Relaxed crystal structures

La2Pd3Ga2 (Cmcm), relaxed in r2SCAN:
{"group": "Cmcm", "cell": {"a": 4.203, "b": 19.343, "c": 7.3}, "sites": [["La", "4c", 0, 0.0627, 0.25], ["La", "4c", 0, 0.8499, 0.25], ["Pd", "4c", 0, 0.2276, 0.25], ["Pd", "8f", 0, 0.4332, 0.0475], ["Ga", "8f", 0, 0.305, 0.5603]]}

LaRhPdSi2 (I-4m2), relaxed in r2SCAN:
{"group": "I-4m2", "cell": {"a": 4.192, "c": 10.153}, "sites": [["La", "2a", 0, 0, 0], ["Rh", "2c", 0, 0.5, 0.25], ["Pd", "2d", 0, 0.5, 0.75], ["Si", "4e", 0, 0, 0.3769]]}

LaNiSb (P63/mmc), relaxed in r2SCAN:
{"group": "P6_3/mmc", "cell": {"a": 4.396, "c": 8.54}, "sites": [["La", "2a", 0, 0, 0], ["Ni", "2c", "1/3", "2/3", 0.25], ["Sb", "2d", "1/3", "2/3", 0.75]]}

LaPdSb (P63mc), relaxed in r2SCAN:
{"group": "P6_3mc", "cell": {"a": 4.625, "c": 8.268}, "sites": [["La", "2a", 0, 0, 0], ["Pd", "2b", "1/3", "2/3", 0.2685], ["Sb", "2b", "1/3", "2/3", 0.7425]]}

LaCuSi (P63/mmc), relaxed in r2SCAN:
{"group": "P6_3/mmc", "cell": {"a": 4.215, "c": 8.391}, "sites": [["La", "2a", 0, 0, 0], ["Cu", "2c", "1/3", "2/3", 0.25], ["Si", "2d", "1/3", "2/3", 0.75]]}

LaThNiCuSi2 (P3m1), relaxed in r2SCAN:
{"group": "P3m1", "cell": {"a": 4.146, "c": 8.249}, "sites": [["La", "1a", 0, 0, 0], ["Th", "1a", 0, 0, 0.5195], ["Cu", "1b", "1/3", "2/3", 0.2689], ["Si", "1c", "2/3", "1/3", 0.2685], ["Ni", "1c", "2/3", "1/3", 0.7433], ["Si", "1b", "1/3", "2/3", 0.7527]]}

LaPaNi2Si2 (P-3m1), relaxed in r2SCAN:
{"group": "P-3m1", "cell": {"a": 4.086, "c": 7.907}, "sites": [["La", "1a", 0, 0, 0], ["Pa", "1b", 0, 0, 0.5], ["Ni", "2d", "1/3", "2/3", 0.2827], ["Si", "2d", "1/3", "2/3", 0.7296]]}

LaTaNi2Si2 (P-3m1), relaxed in r2SCAN:
{"group": "P-3m1", "cell": {"a": 4.058, "c": 7.155}, "sites": [["La", "1a", 0, 0, 0], ["Ta", "1b", 0, 0, 0.5], ["Ni", "2d", "1/3", "2/3", 0.3414], ["Si", "2d", "1/3", "2/3", 0.7012]]}

LaTaNi2Si2 (P-6m2), relaxed in r2SCAN:
{"group": "P-6m2", "cell": {"a": 3.969, "c": 7.406}, "sites": [["La", "1a", 0, 0, 0], ["Ta", "1b", 0, 0, 0.5], ["Ni", "2h", "1/3", "2/3", 0.3311], ["Si", "2i", "2/3", "1/3", 0.2849]]}

LaWCoNiSi2 (P3m1), relaxed in PBEsol:
{"group": "P3m1", "cell": {"a": 3.919, "c": 7.216}, "sites": [["La", "1a", 0, 0, 0], ["W", "1a", 0, 0, 0.4904], ["Co", "1b", "1/3", "2/3", 0.3431], ["Ni", "1b", "1/3", "2/3", 0.6762], ["Si", "1c", "2/3", "1/3", 0.2864], ["Si", "1c", "2/3", "1/3", 0.7121]]}

LaNbNi2Si2 (P-6m2), relaxed in r2SCAN:
{"group": "P-6m2", "cell": {"a": 3.984, "c": 7.385}, "sites": [["La", "1a", 0, 0, 0], ["Nb", "1b", 0, 0, 0.5], ["Ni", "2h", "1/3", "2/3", 0.3297], ["Si", "2i", "2/3", "1/3", 0.2864]]}

LaTaNi2Si2 (P63/mmc), relaxed in r2SCAN:
{"group": "P6_3/mmc", "cell": {"a": 3.96, "c": 14.979}, "sites": [["La", "2a", 0, 0, 0], ["Ta", "2b", 0, 0, 0.25], ["Ni", "4f", "1/3", "2/3", 0.1659], ["Si", "4f", "1/3", "2/3", 0.6441]]}

LaTaNi2Si2 (P63/mmc), relaxed in r2SCAN:
{"group": "P6_3/mmc", "cell": {"a": 4.054, "c": 14.225}, "sites": [["Ta", "2a", 0, 0, 0], ["La", "2b", 0, 0, 0.25], ["Ni", "4f", "1/3", "2/3", 0.0804], ["Si", "4f", "1/3", "2/3", 0.6019]]}
